Relaxed point defects in CaSnO3 (Pnma)

Each is one defect in a periodic cell, named by the atoms that it adds and removes. Nearby atoms may have rearranged, and its site needn't be the most stable one. Unless it was free, the lattice is the bulk crystal's, which may come from another functional.

One O vacancy (Ca16O47Sn16, charge +2), loosely relaxed in r2SCAN:
79
Lattice="0 0 11.0263 -5.6838 -7.8943 5.5131 5.6838 -7.8943 5.5131" pbc="T T T"
O 0.277 -1.91 3.346
O 1.72 -4.316 3.816
O -1.121 -4.342 4.419
Ca 0.31 -5.918 5.43
Sn -2.83 -7.883 5.525
Sn -2.827 -3.926 5.503
Ca -0.292 -1.955 5.589
O -3.049 -5.907 6.03
O 2.631 -5.925 6.04
O 1.11 -8.326 6.592
O 1.162 -3.496 6.603
O -4.512 -8.316 6.702
O 3.88 -8.417 7.139
O -1.762 -8.248 7.248
O -1.718 -3.572 7.204
O -0.161 -5.904 7.7
Ca -3.123 -9.952 8.143
Ca 2.478 -9.937 8.181
Sn 5.493 -7.952 8.163
Ca -2.437 -5.82 8.249
Sn -0.007 -11.82 8.29
Sn -0.011 -7.882 8.267
Ca 3.086 -5.848 8.312
Sn 0.015 -3.93 8.257
O 0.238 -1.961 8.795
O 0.187 -9.839 8.85
O 1.705 -12.21 9.359
O 1.67 -7.421 9.378
O 1.703 -4.318 9.36
O 4.62 -7.467 9.93
O -1.296 -7.352 9.872
O -1.135 -4.347 9.928
O -1.133 -12.206 9.961
O -2.638 -9.797 10.434
O 3.07 -9.85 10.444
Ca 0.304 -13.804 10.921
Ca 0.311 -5.904 10.946
Sn -2.849 -11.825 11.019
Sn 2.841 -7.889 11.01
Sn -2.85 -3.973 11.011
Sn 2.838 -3.951 11.031
Ca -0.32 -1.998 11.04
Ca -0.261 -9.959 11.129
Sn -2.727 -7.907 11.199
O -3.1 -5.959 11.607
O 2.661 -5.923 11.586
O -4.551 -8.249 12.027
O 1.136 -8.325 12.101
O 1.134 -3.525 12.113
O 1.177 -11.449 12.151
O -1.682 -11.453 12.684
O 4.022 -8.313 12.655
O -1.704 -3.544 12.688
O -1.652 -8.419 12.776
O -0.208 -13.87 13.21
O -0.229 -5.937 13.216
Ca 2.561 -9.833 13.666
Sn 0.023 -11.875 13.799
Ca -3.115 -9.947 13.787
Sn -5.673 -7.89 13.786
Sn 0.033 -7.908 13.805
Sn 0 -3.946 13.771
Ca -2.529 -5.884 13.918
Ca 3.147 -5.906 13.866
O 0.269 -9.903 14.359
O 1.719 -7.457 14.845
O 1.647 -12.478 14.929
O -3.978 -7.477 14.881
O -1.174 -12.258 15.42
O -1.122 -7.486 15.466
O 4.559 -7.531 15.484
O 3.018 -9.904 15.935
O -2.632 -9.859 16.036
Sn 2.803 -7.917 16.506
Ca 0.206 -13.723 16.589
Ca -0.294 -9.879 16.599
O 1.129 -11.456 17.626
O -1.673 -11.442 18.184
O -0.224 -13.807 18.823

One O vacancy (Ca16O47Sn16, charge +1, atomic moments summing to 0.6 μB), loosely relaxed in r2SCAN:
79
Lattice="0 0 11.0263 -5.6838 -7.8943 5.5131 5.6838 -7.8943 5.5131" pbc="T T T"
O 0.25 -1.96 3.34
O 1.709 -4.359 3.833
O -1.137 -4.369 4.421
Ca 0.311 -5.928 5.423
Sn -2.834 -7.892 5.518
Sn -2.835 -3.938 5.509
Sn 2.836 -3.942 5.511
Ca -0.303 -1.955 5.59
O -3.055 -5.916 6.059
O 2.624 -5.925 6.064
O -4.514 -8.334 6.644
O 1.135 -8.329 6.605
O 1.153 -3.494 6.602
O 3.97 -8.357 7.176
O -1.737 -8.274 7.223
O -1.72 -3.561 7.205
O -0.183 -5.908 7.689
Ca -3.136 -9.937 8.15
Ca 2.521 -9.9 8.188
Sn 5.636 -7.907 8.248
Sn -0.003 -11.825 8.288
Sn -0.001 -7.886 8.268
Ca -2.466 -5.862 8.29
Ca 3.122 -5.887 8.331
Sn 0.013 -3.935 8.261
Sn 0.001 -0.001 8.281
O 0.208 -9.849 8.85
O 0.229 -1.969 8.825
O 1.706 -12.235 9.358
O 1.683 -7.436 9.371
O 1.705 -4.344 9.354
O -1.217 -7.382 9.884
O -1.141 -4.359 9.927
O -1.132 -12.231 9.957
O 4.573 -7.459 9.951
O -2.628 -9.845 10.427
O 3.069 -9.86 10.456
Ca 0.31 -13.81 10.927
Ca 0.306 -5.905 10.949
Sn 2.836 -7.89 11.019
Sn -2.849 -3.962 11.016
Sn 2.841 -3.951 11.022
Ca -0.295 -9.918 11.12
Sn -2.818 -7.895 11.063
Ca -0.316 -1.986 11.086
O -3.087 -5.933 11.605
O 2.639 -5.92 11.595
O 1.164 -11.425 12.137
O -4.565 -8.274 12.078
O 1.138 -8.328 12.107
O 1.14 -3.529 12.115
O -1.695 -11.429 12.689
O -1.686 -8.356 12.687
O 3.994 -8.312 12.683
O -1.699 -3.535 12.686
O -0.22 -13.831 13.195
O -0.223 -5.932 13.216
Ca -3.129 -9.896 13.74
Ca 2.544 -9.838 13.687
Sn 0.01 -11.861 13.788
Sn 0.006 -7.905 13.782
Sn -0.002 -3.953 13.78
Ca -2.535 -5.905 13.884
Ca 3.144 -5.927 13.866
O 0.237 -9.889 14.35
O 1.658 -12.406 14.912
O -3.981 -7.474 14.878
O 1.704 -7.479 14.864
O -1.161 -12.268 15.431
O -1.133 -7.487 15.451
O 4.55 -7.502 15.475
O -2.618 -9.867 15.999
O 3.033 -9.888 15.959
Sn 2.831 -7.907 16.536
Ca 0.241 -13.756 16.555
Ca -0.294 -9.874 16.605
O 1.135 -11.435 17.632
O -1.678 -11.429 18.187
O -0.225 -13.808 18.794

One Ca vacancy (Ca15O48Sn16, charge -2), loosely relaxed in r2SCAN:
79
Lattice="0 0 11.0263 -5.6838 -7.8943 5.5131 5.6838 -7.8943 5.5131" pbc="T T T"
O 0.209 -1.981 3.329
O 1.695 -4.387 3.853
O -1.15 -4.382 4.417
Ca 0.318 -5.921 5.44
Ca -0.319 -1.97 5.59
O -3.062 -5.922 6.091
O 2.64 -5.922 6.093
O -4.561 -8.318 6.595
O 1.129 -8.289 6.594
O 1.13 -3.557 6.595
O -1.677 -8.338 7.147
O -1.677 -3.506 7.146
O 3.999 -8.324 7.168
O -0.237 -5.923 7.699
Ca 2.549 -9.861 8.187
Ca -3.154 -9.83 8.206
Sn -0.005 -7.903 8.276
Sn -0.005 -3.943 8.276
Ca -2.533 -5.921 8.361
Ca 3.183 -5.923 8.388
O 0.213 -9.875 8.845
O 0.212 -1.97 8.845
O -3.87 -7.603 9.236
O 1.705 -12.277 9.358
O 1.681 -7.457 9.368
O 1.679 -4.389 9.37
O -1.146 -12.244 9.928
O -1.153 -7.483 9.932
O 4.483 -7.525 9.88
O -1.154 -4.365 9.929
O -2.64 -9.865 10.471
O 3.04 -9.875 10.464
Ca 0.295 -13.817 10.904
Sn -2.836 -11.838 11.028
Sn 2.826 -11.84 11.026
Sn -2.911 -7.86 11.021
Sn 2.859 -7.877 11.029
Ca 0.258 -5.923 10.955
Ca -0.335 -9.864 11.11
Ca -0.333 -1.978 11.11
O -2.929 -5.921 11.606
O 2.563 -5.921 11.613
O 1.124 -11.418 12.108
O 1.151 -8.33 12.119
O 1.153 -3.512 12.12
O -4.477 -8.46 12.179
O -1.681 -11.41 12.675
O -1.694 -8.314 12.68
O 3.98 -8.339 12.695
O -1.689 -3.524 12.675
O -0.206 -13.816 13.177
O -0.201 -5.921 13.231
Ca -3.135 -9.878 13.699
Ca 2.53 -9.909 13.719
Sn -5.671 -7.877 13.739
Sn 0.011 -15.758 13.821
Sn 0.011 -11.874 13.82
Sn 0.001 -7.9 13.778
Sn 0.001 -3.942 13.778
Ca -2.527 -5.924 13.856
Ca 3.168 -5.924 13.856
O 0.209 -9.861 14.355
O 1.813 -12.133 14.749
O -3.981 -7.461 14.872
O 1.694 -7.455 14.882
O -1.202 -12.206 15.391
O -1.152 -7.458 15.443
O 4.538 -7.496 15.443
O -2.647 -9.862 15.977
O 3.046 -9.873 15.983
Sn -2.825 -11.861 16.542
Sn 2.774 -11.877 16.534
Sn -2.858 -7.898 16.54
Sn 2.847 -7.901 16.542
Ca -0.321 -9.879 16.615
O 1.208 -11.279 17.693
O -1.698 -11.395 18.202
O -0.231 -13.817 18.835
Sn 0.013 -11.863 19.252

One Ca vacancy (Ca15O48Sn16, charge -1, atomic moments summing to 0.8 μB), loosely relaxed in r2SCAN:
79
Lattice="0 0 11.0263 -5.6838 -7.8943 5.5131 5.6838 -7.8943 5.5131" pbc="T T T"
Sn -0.007 -3.938 2.759
O 0.201 -1.964 3.33
O 1.691 -4.374 3.856
O -1.148 -4.376 4.422
Ca 0.313 -5.921 5.441
Ca -0.307 -1.991 5.596
O -3.059 -5.921 6.086
O 2.643 -5.922 6.074
O -4.551 -8.328 6.576
O 1.139 -8.284 6.607
O 1.14 -3.562 6.608
O -1.676 -8.344 7.145
O -1.674 -3.5 7.144
O 4.005 -8.308 7.176
O -0.232 -5.923 7.703
Ca 2.549 -9.863 8.179
Ca -3.146 -9.835 8.216
Sn -5.644 -7.861 8.276
Sn -0.006 -7.897 8.281
Sn -0.005 -3.948 8.28
Ca -2.527 -5.921 8.359
Ca 3.158 -5.922 8.354
O 0.213 -9.866 8.848
O 0.212 -1.978 8.847
O -3.871 -7.6 9.238
O 1.704 -12.271 9.357
O 1.685 -7.456 9.377
O 1.683 -4.389 9.378
O -1.145 -12.243 9.922
O -1.155 -7.486 9.935
O 4.463 -7.502 9.854
O -1.156 -4.361 9.933
O -2.639 -9.867 10.482
O 3.057 -9.855 10.452
Ca 0.305 -13.816 10.893
Sn -2.839 -11.838 11.026
Sn 2.835 -11.838 11.021
Sn -2.91 -7.856 11.026
Sn 2.829 -7.879 11.049
Ca 0.245 -5.923 10.963
Sn 2.83 -3.965 11.046
Ca -0.338 -9.85 11.11
Ca -0.337 -1.993 11.11
O -2.94 -5.922 11.613
O 2.568 -5.922 11.618
O 1.133 -11.408 12.09
O 1.144 -8.336 12.133
O 1.147 -3.506 12.134
O -4.486 -8.456 12.173
O -1.677 -11.426 12.686
O -1.694 -8.317 12.68
O 3.988 -8.334 12.682
O -1.69 -3.524 12.676
O -0.202 -13.816 13.172
O -0.196 -5.921 13.241
Ca -3.135 -9.877 13.692
Ca 2.537 -9.905 13.73
Sn -5.669 -7.899 13.744
Sn 0.039 -11.876 13.789
Sn -0.008 -7.905 13.786
Ca -2.523 -5.923 13.861
Ca 3.144 -5.922 13.865
O 0.201 -9.877 14.357
O 1.812 -12.137 14.751
O -3.981 -7.466 14.87
O 1.69 -7.467 14.882
O -1.221 -12.234 15.365
O -1.149 -7.464 15.449
O 4.539 -7.495 15.436
O -2.629 -9.882 15.966
O 3.046 -9.871 15.996
Sn 2.774 -11.882 16.539
Sn -2.849 -7.9 16.534
Sn 2.843 -7.899 16.54
Ca -0.309 -9.857 16.623
O 1.199 -11.285 17.687
O -1.692 -11.403 18.191
O -0.239 -13.817 18.859
Sn 0.014 -11.841 19.258

One Sn vacancy (Ca16O48Sn15, charge -4), loosely relaxed in r2SCAN:
79
Lattice="0 0 11.0263 -5.6838 -7.8943 5.5131 5.6838 -7.8943 5.5131" pbc="T T T"
O 0.119 -2.112 3.197
O 1.669 -4.53 3.905
O -1.18 -4.458 4.389
Ca -0.27 -1.774 5.327
Ca 0.31 -5.909 5.495
Sn -2.842 -3.947 5.511
Sn 2.841 -3.947 5.511
O -3.049 -5.902 6.027
O 2.658 -5.9 6.117
O -4.47 -8.235 6.435
O 1.009 -8.214 6.499
O 1.11 -3.485 6.583
O 3.825 -8.3 7.107
O -1.703 -8.264 7.168
O -1.705 -3.549 7.195
O -0.256 -5.913 7.738
Ca 2.638 -9.866 8.245
Ca -3.466 -9.441 8.201
Sn 0 -7.893 8.268
Ca 3.467 -6.347 8.336
Ca -2.639 -5.922 8.292
Sn 0.002 -3.923 8.286
Sn 0 0.001 8.268
O 0.255 -9.874 8.798
O 0.209 -1.969 8.939
O 1.704 -12.237 9.342
O 1.732 -4.411 9.328
O -3.826 -7.487 9.43
O 1.702 -7.524 9.368
O -1.198 -4.465 9.886
O -1.11 -12.301 9.953
O -1.01 -7.573 10.037
O 4.471 -7.551 10.1
O -2.66 -9.888 10.42
O 3.05 -9.885 10.51
Ca 0.332 -5.874 10.884
Ca -0.311 -9.878 11.041
Sn -2.842 -3.946 11.025
Sn 2.842 -3.947 11.024
Sn -2.791 -7.888 11.058
Sn 2.819 -7.887 11.106
Ca 0.271 -14.012 11.206
Ca -0.36 -1.796 11.423
O -3.061 -5.909 11.632
O 2.548 -5.908 11.667
O 1.1 -3.562 12.029
O 1.18 -11.33 12.146
O -4.533 -8.357 12.132
O 1.131 -8.371 12.143
O -1.67 -11.258 12.629
O -1.698 -8.345 12.718
O -1.709 -3.581 12.68
O 3.918 -8.308 12.818
O -0.228 -5.953 13.147
O -0.119 -13.675 13.337
Ca -3.205 -9.87 13.681
Ca 2.533 -9.928 13.701
Sn -0.04 -11.773 13.793
Sn -0.001 -7.894 13.78
Sn 0.039 -4.014 13.769
Ca -2.534 -5.859 13.861
Ca 3.205 -5.919 13.882
O 0.228 -9.835 14.415
O -3.92 -7.477 14.747
O 1.696 -7.443 14.844
O 1.709 -12.207 14.883
O -1.13 -7.415 15.418
O 4.532 -7.431 15.43
O -1.1 -12.226 15.532
O -2.549 -9.879 15.895
O 3.06 -9.878 15.93
Ca 0.359 -13.991 16.141
Sn -2.818 -7.9 16.456
Sn 2.79 -7.899 16.505
Ca -0.332 -9.913 16.677
O 1.197 -11.322 17.676
O -1.733 -11.375 18.234
O -0.21 -13.817 18.623
Sn -0.003 -11.864 19.276

One Sn vacancy (Ca16O48Sn15, charge -3, atomic moments summing to 0.8 μB), loosely relaxed in r2SCAN:
79
Lattice="0 0 11.0263 -5.6838 -7.8943 5.5131 5.6838 -7.8943 5.5131" pbc="T T T"
O 0.151 -2.112 3.236
O 1.664 -4.497 3.894
O -1.179 -4.45 4.387
Ca -0.266 -1.805 5.387
Ca 0.307 -5.904 5.496
Sn -2.841 -3.946 5.511
Sn 2.841 -3.947 5.511
O -3.057 -5.902 6.038
O 2.649 -5.896 6.103
O -4.48 -8.241 6.445
O 1.005 -8.215 6.501
O 1.113 -3.485 6.586
O 3.821 -8.293 7.113
O -1.708 -8.259 7.171
O -1.703 -3.552 7.192
O -0.245 -5.913 7.743
Ca 2.611 -9.865 8.232
Ca -3.412 -9.485 8.209
Sn 0 -7.893 8.268
Ca 3.409 -6.3 8.328
Ca -2.61 -5.924 8.304
Sn 0.004 -3.924 8.288
Sn 0 0 8.268
O 0.245 -9.874 8.792
O 0.21 -1.968 8.935
O 1.702 -12.234 9.344
O 1.739 -4.412 9.326
O -3.824 -7.493 9.425
O 1.707 -7.528 9.365
O -1.113 -12.301 9.949
O -1.194 -4.453 9.892
O -1.006 -7.573 10.035
O 4.48 -7.544 10.092
O -2.651 -9.892 10.433
O 3.057 -9.884 10.498
Ca 0.33 -5.877 10.881
Ca -0.307 -9.883 11.04
Sn -2.842 -3.947 11.024
Sn 2.842 -3.947 11.024
Ca 0.267 -13.982 11.145
Sn -2.784 -7.887 11.055
Sn 2.803 -7.904 11.094
Ca -0.377 -1.804 11.387
O -3.051 -5.907 11.634
O 2.566 -5.919 11.647
O 1.101 -3.553 12.039
O 1.18 -11.337 12.149
O 1.133 -8.38 12.147
O -4.523 -8.349 12.141
O -1.665 -11.292 12.641
O -1.697 -8.354 12.721
O -1.7 -3.553 12.679
O 3.94 -8.317 12.777
O -0.233 -5.954 13.14
O -0.152 -13.675 13.297
Ca -3.199 -9.876 13.687
Ca 2.541 -9.919 13.697
Sn -0.026 -11.765 13.802
Sn -0.001 -7.894 13.781
Sn 0.026 -4.022 13.76
Ca -2.541 -5.867 13.865
Ca 3.198 -5.913 13.875
O 0.234 -9.834 14.422
O -3.942 -7.469 14.786
O 1.696 -7.435 14.842
O 1.699 -12.236 14.883
O -1.133 -7.407 15.415
O 4.522 -7.439 15.422
O -1.102 -12.234 15.522
O -2.567 -9.869 15.915
O 3.051 -9.88 15.929
Ca 0.376 -13.982 16.179
Sn -2.803 -7.883 16.468
Sn 2.783 -7.9 16.507
Ca -0.33 -9.91 16.681
O 1.193 -11.334 17.67
O -1.739 -11.375 18.235
O -0.21 -13.819 18.629
Sn -0.005 -11.863 19.274

One interstitial O atom (Ca16O49Sn16, charge -2), loosely relaxed in r2SCAN:
81
Lattice="0 0 11.0263 -5.6838 -7.8943 5.5131 5.6838 -7.8943 5.5131" pbc="T T T"
O 0.16 -1.992 3.262
O 1.608 -4.352 3.896
O -1.464 -4.63 3.984
Ca 0.166 -5.879 5.398
Sn -2.84 -7.897 5.542
Sn 2.814 -7.845 5.522
Ca -0.094 -1.793 5.52
Sn -2.642 -3.957 5.647
O -3.012 -5.959 6.122
O 2.532 -5.876 6.094
O -0.608 -3.869 6.052
O -4.547 -8.369 6.598
O 1.118 -8.318 6.576
O 1.495 -3.188 6.848
O -1.683 -8.368 7.181
O 3.932 -8.299 7.184
O -0.205 -5.933 7.746
O -2.248 -3.688 7.752
Ca -3.196 -9.893 8.145
Sn -0.135 -3.868 8.092
Ca 2.585 -9.949 8.242
Sn 5.658 -7.893 8.221
Sn 0.011 -11.818 8.284
Sn 0.013 -7.891 8.255
Ca 3.113 -5.853 8.337
Ca -2.548 -5.892 8.413
O 0.245 -9.846 8.846
O 0.153 -1.928 8.809
O -4.006 -7.527 9.34
O 1.643 -12.262 9.411
O 1.723 -7.468 9.351
O 1.635 -4.35 9.374
O -1.217 -12.247 9.905
O -1.126 -7.452 9.92
O 4.559 -7.466 9.92
O -1.074 -4.297 9.985
O -2.613 -9.835 10.38
O 3.145 -9.881 10.5
Ca 0.332 -5.87 10.827
Ca 0.364 -13.681 10.931
Sn -2.811 -7.884 10.994
Sn 2.862 -7.907 11.007
Sn 2.829 -3.966 11.005
Sn -2.865 -11.792 11.052
Ca -0.29 -9.912 11.103
Ca -0.312 -2.043 11.067
O -3.015 -5.899 11.512
O 2.644 -5.94 11.591
O 1.094 -11.523 12.011
O 1.175 -8.377 12.105
O -4.504 -8.131 12.14
O 1.173 -3.537 12.149
O -1.658 -3.415 12.557
O -1.604 -11.387 12.658
O -1.689 -8.339 12.657
O 4.031 -8.296 12.66
O -0.192 -5.959 13.077
O -0.242 -13.83 13.178
Ca 2.507 -9.671 13.729
Sn -0.007 -7.876 13.738
Sn -0.066 -3.989 13.738
Sn 0.043 -11.85 13.75
Ca -3.079 -9.837 13.794
Ca -2.679 -5.975 13.775
Ca 3.132 -5.836 13.875
O 0.223 -9.864 14.335
O 1.702 -7.445 14.83
O -4.002 -7.491 14.918
O 1.533 -12.397 15.02
O -1.182 -12.271 15.406
O -1.147 -7.554 15.426
O 4.505 -7.381 15.455
O 3.017 -9.814 15.947
O -2.629 -9.876 16.038
Ca 0.304 -13.82 16.476
Sn 2.848 -11.808 16.479
Ca -0.3 -9.876 16.599
O 1.174 -11.391 17.657
O -1.695 -11.444 18.2
O -0.212 -13.79 18.749
Sn -0.013 -15.754 19.326

One interstitial O atom (Ca16O49Sn16, charge -1, atomic moments summing to 0.9 μB), loosely relaxed in r2SCAN:
81
Lattice="0 0 11.0263 -5.6838 -7.8943 5.5131 5.6838 -7.8943 5.5131" pbc="T T T"
O 0.176 -1.983 3.256
O 1.593 -4.359 3.916
O -1.371 -4.591 4.071
Ca 0.156 -5.808 5.444
Sn 2.814 -7.85 5.508
Sn -2.781 -3.957 5.519
Ca -0.14 -1.789 5.515
O -3.024 -5.938 6.084
O 2.55 -5.891 6.082
O -0.864 -3.775 6.266
O -4.539 -8.335 6.587
O 1.14 -8.338 6.598
O 1.403 -3.316 6.785
O -1.698 -8.321 7.181
O 3.955 -8.284 7.165
O -0.194 -5.921 7.759
O -2.219 -3.741 7.807
Ca -3.18 -9.868 8.157
Ca 2.556 -9.88 8.186
Sn 5.668 -7.887 8.224
Sn -0.058 -3.899 8.227
Sn 0.003 -11.826 8.259
Sn 0.013 -7.896 8.256
Ca 3.129 -5.874 8.329
Ca -2.553 -5.973 8.364
O 0.231 -9.859 8.838
O 0.178 -1.939 8.829
O 1.724 -7.474 9.343
O 1.647 -12.287 9.375
O -4.007 -7.528 9.354
O 1.674 -4.364 9.377
O -1.203 -12.265 9.892
O -1.124 -7.469 9.925
O 4.568 -7.479 9.923
O -1.038 -4.302 10.043
O -2.621 -9.845 10.409
O 3.1 -9.879 10.457
Ca 0.332 -13.74 10.925
Ca 0.352 -5.913 10.864
Sn -2.844 -11.811 11.04
Sn -2.815 -7.884 11.008
Sn 2.862 -7.905 11.002
Ca -0.3 -9.878 11.097
Ca -0.318 -2.011 11.094
O -3.031 -5.905 11.528
O 2.658 -5.935 11.587
O 1.098 -11.487 12.012
O 1.171 -8.348 12.103
O -4.496 -8.196 12.146
O 1.189 -3.514 12.142
O 4.046 -8.349 12.635
O -1.684 -3.432 12.601
O -1.619 -11.386 12.657
O -1.692 -8.321 12.677
O -0.192 -5.943 13.095
O -0.227 -13.818 13.184
Ca -3.116 -9.859 13.733
Ca 2.501 -9.666 13.733
Sn -0.046 -3.972 13.721
Sn 0.037 -11.841 13.752
Sn -0.004 -7.867 13.753
Ca -2.611 -5.955 13.787
Ca 3.124 -5.835 13.871
O 0.228 -9.86 14.325
O 1.721 -7.466 14.816
O -3.993 -7.474 14.89
O 1.605 -12.363 14.953
O -1.157 -12.266 15.41
O 4.51 -7.407 15.436
O -1.114 -7.517 15.452
O -2.616 -9.866 15.992
O 3.026 -9.828 15.953
Ca 0.314 -13.804 16.456
Sn -2.835 -11.847 16.52
Sn 2.854 -11.819 16.493
Sn -2.836 -7.893 16.536
Ca -0.294 -9.863 16.588
O 1.157 -11.407 17.629
O -1.699 -11.418 18.196
O -0.23 -13.8 18.722
Sn -0.008 -15.76 19.311

One interstitial Ca atom (Ca17O48Sn16, charge +2), loosely relaxed in r2SCAN:
81
Lattice="0 0 11.0263 -5.6838 -7.8943 5.5131 5.6838 -7.8943 5.5131" pbc="T T T"
O 0.196 -1.963 3.337
O 1.807 -4.241 3.706
O -1.125 -4.423 4.449
Ca 0.799 -5.932 4.62
Ca -0.297 -2.018 5.594
O 2.648 -5.929 5.95
O -3.177 -5.927 6.093
Ca -1.037 -5.918 6.234
O -4.574 -8.363 6.631
O 1.103 -8.226 6.586
O 1.095 -3.641 6.582
O 3.981 -8.339 7.165
O -1.712 -8.089 7.181
O -1.711 -3.758 7.173
O -0.127 -5.926 8.14
Ca -3.148 -9.836 8.208
Ca 2.535 -9.84 8.204
Sn 5.648 -7.89 8.288
Ca 3.078 -5.918 8.307
Sn -0.002 -0.01 8.253
Sn 0.023 -7.939 8.356
Sn 0.022 -3.913 8.358
Ca -2.6 -5.933 8.627
O 0.214 -9.887 8.849
O 0.206 -1.967 8.849
O 1.683 -12.291 9.342
O -4.031 -7.498 9.403
O 1.75 -7.538 9.363
O 1.751 -4.305 9.363
O -1.134 -12.252 9.922
O 4.525 -7.472 9.944
O -1.161 -7.552 10.012
O -1.16 -4.308 10.01
O -2.652 -9.871 10.473
O 3.08 -9.879 10.463
Ca 0.297 -5.931 10.942
Ca 0.224 -13.82 10.957
Sn -2.827 -11.816 11.02
Sn 2.719 -11.778 10.995
Sn 2.85 -7.901 11.042
Ca -0.346 -9.873 11.094
Sn -2.882 -7.926 11.068
Ca -0.342 -1.977 11.097
O -3.059 -5.929 11.564
O 2.616 -5.927 11.6
O 1.103 -11.387 12.14
O -4.541 -8.392 12.146
O 1.112 -8.341 12.067
O 1.113 -3.511 12.073
O -1.715 -11.425 12.688
O 3.999 -8.383 12.678
O -1.748 -8.318 12.74
O -1.752 -3.549 12.742
O -0.256 -13.823 13.22
O -0.113 -5.93 13.332
Ca -3.153 -9.91 13.725
Ca 2.539 -9.913 13.722
Sn -0.02 -7.984 13.725
Sn -0.022 -3.873 13.727
Sn -0.035 -11.861 13.8
Ca -2.531 -5.925 13.838
Ca 3.254 -5.93 13.791
O 0.198 -9.894 14.362
O 1.809 -7.619 14.731
O 1.654 -12.255 14.915
O -3.993 -7.468 14.852
O 4.551 -7.493 15.432
O -1.158 -12.276 15.458
O -1.12 -7.432 15.479
O -2.599 -9.869 15.982
O 3.033 -9.881 15.985
Ca 0.276 -13.822 16.439
Sn -2.959 -7.967 16.511
Sn 2.86 -7.934 16.533
Sn -2.835 -11.848 16.559
Sn 2.805 -11.827 16.579
Ca -0.294 -9.84 16.619
O 1.142 -11.365 17.657
O -1.683 -11.364 18.191
O -0.199 -13.822 18.7
Sn -0.004 -11.845 19.281

One interstitial Sn atom (Ca16O48Sn17, charge +4), loosely relaxed in r2SCAN:
81
Lattice="0 0 11.0263 -5.6838 -7.8943 5.5131 5.6838 -7.8943 5.5131" pbc="T T T"
O 0.184 -2.012 3.351
O 1.807 -4.252 3.762
O -1.169 -4.532 4.623
Ca 0.891 -5.931 4.837
Ca -0.257 -1.927 5.582
O 2.811 -5.928 5.955
O -3.306 -5.927 6.067
Sn -1.346 -5.926 6.184
O 1.157 -8.325 6.585
O 1.157 -3.527 6.587
O -4.576 -8.459 6.669
O 4.004 -8.364 7.181
O -1.758 -7.848 7.164
O -1.758 -4.008 7.164
O 0.089 -5.927 7.547
Ca 2.532 -9.867 8.154
Ca -3.151 -9.836 8.254
Sn 0.066 -7.921 8.309
Sn 5.644 -7.909 8.299
Ca 3.135 -5.923 8.309
Sn 0.064 -3.931 8.309
Ca -2.721 -5.926 8.716
O 0.195 -9.86 8.819
O 0.197 -1.992 8.821
O 1.672 -12.269 9.321
O -4.038 -7.571 9.414
O 1.719 -7.45 9.367
O 1.711 -4.409 9.373
O -1.127 -12.211 9.909
O -1.146 -7.435 9.907
O -1.148 -4.415 9.907
O 4.534 -7.483 9.953
O 3.103 -9.85 10.42
O -2.593 -9.833 10.489
Ca 0.12 -13.823 10.947
Sn -2.78 -11.779 11.038
Sn 2.612 -11.683 10.966
Sn 2.85 -7.879 11.036
Ca 0.319 -5.923 11.034
Sn 2.85 -3.976 11.037
Ca -0.318 -9.826 11.081
Sn -2.843 -7.909 11.063
Ca -0.317 -2.033 11.083
O -3.047 -5.927 11.501
O 2.653 -5.928 11.636
O -4.512 -8.336 12.149
O 1.112 -8.283 12.063
O 1.11 -3.577 12.063
O 1.108 -11.29 12.186
O -1.684 -11.391 12.696
O 3.999 -8.44 12.658
O -1.725 -8.226 12.774
O -1.726 -3.631 12.775
O -0.189 -13.823 13.241
O -0.126 -5.928 13.418
Ca -3.152 -9.88 13.663
Sn 0.025 -7.943 13.747
Sn 5.663 -7.918 13.749
Sn 0.026 -3.913 13.748
Sn -0.041 -11.841 13.814
Ca 2.53 -9.908 13.767
Ca -2.581 -5.926 13.79
Ca 3.247 -5.931 13.829
O 0.18 -9.844 14.38
O 1.806 -7.609 14.788
O -4.014 -7.474 14.837
O 1.64 -12.182 14.932
O 4.552 -7.532 15.418
O -1.161 -12.281 15.457
O -1.17 -7.325 15.652
O -2.581 -9.901 15.929
O 3.092 -9.916 16
Ca 0.262 -13.822 16.466
Sn -3.071 -8.067 16.477
Sn 2.838 -11.839 16.577
Ca -0.259 -9.919 16.612
Sn 2.906 -7.971 16.553
O 1.169 -11.41 17.661
O -1.684 -11.305 18.168
O -0.214 -13.821 18.722
Sn -0.022 -11.829 19.262
